Relaxed crystal structures

KInMo6S6 (P-6), relaxed in r2SCAN:
{"group": "P-6", "cell": {"a": 8.791, "c": 4.423}, "sites": [["K", "1a", 0, 0, 0], ["In", "1d", "1/3", "2/3", 0.5], ["Mo", "3j", 0.4789, 0.1799, 0], ["Mo", "3k", 0.5133, 0.3682, 0.5], ["S", "3j", 0.0228, 0.6213, 0], ["S", "3k", 0.3105, 0.0446, 0.5]]}

MoOsBe (Ima2), relaxed in r2SCAN:
{"group": "Ima2", "cell": {"a": 4.6, "b": 5.64, "c": 5.661}, "sites": [["Mo", "4b", 0.25, 0.1571, 0], ["Os", "4b", 0.25, 0.6662, 0.1747], ["Be", "4a", 0, 0, 0.3443]]}

MoOsBe (Pnma), relaxed in r2SCAN:
{"group": "Pnma", "cell": {"a": 6.641, "b": 2.972, "c": 7.551}, "sites": [["Mo", "4c", 0.023, 0.25, 0.6527], ["Os", "4c", 0.143, 0.25, 0.0808], ["Be", "4c", 0.7739, 0.25, 0.139]]}

V6Mo5Ir (Immm), relaxed in r2SCAN:
{"group": "Immm", "cell": {"a": 4.312, "b": 6.086, "c": 12.935}, "sites": [["V", "4g", 0, 0.247, 0], ["V", "8l", 0, 0.2513, 0.3329], ["Mo", "2b", 0, 0.5, 0.5], ["Mo", "4i", 0, 0, 0.1671], ["Mo", "4j", 0.5, 0, 0.3359], ["Ir", "2c", 0.5, 0.5, 0]]}

ScMgMo (P4/nmm), relaxed in LDA:
{"group": "P4/nmm", "origin": 2, "cell": {"a": 3.157, "c": 11.532}, "sites": [["Sc", "2c", 0.25, 0.25, 0.2111], ["Mg", "2c", 0.25, 0.25, 0.5913], ["Mo", "2c", 0.25, 0.25, 0.9403]]}

TiNb6Mo3 (P21/m), relaxed in r2SCAN:
{"group": "P2_1/m", "cell": {"a": 7.988, "b": 4.546, "c": 9.764, "beta": 105.21}, "sites": [["Ti", "2e", 0.0474, 0.25, 0.4039], ["Nb", "2e", 0.165, 0.25, 0.7066], ["Nb", "2e", 0.3544, 0.25, 0.2995], ["Nb", "2e", 0.5501, 0.25, 0.9018], ["Nb", "2e", 0.7378, 0.25, 0.4927], ["Nb", "2e", 0.8562, 0.25, 0.7909], ["Nb", "2e", 0.9433, 0.25, 0.0971], ["Mo", "2e", 0.2491, 0.25, 0.0026], ["Mo", "2e", 0.4502, 0.25, 0.6003], ["Mo", "2e", 0.6499, 0.25, 0.1987]]}

TiNb6Mo3 (C2/m), relaxed in r2SCAN:
{"group": "C2/m", "cell": {"a": 13.896, "b": 4.544, "c": 5.59, "beta": 105.14}, "sites": [["Ti", "2a", 0, 0, 0], ["Nb", "4i", 0.1948, 0, 0.8013], ["Nb", "4i", 0.4058, 0, 0.6083], ["Nb", "4i", 0.202, 0, 0.305], ["Mo", "2c", 0, 0, 0.5], ["Mo", "4i", 0.3986, 0, 0.1]]}
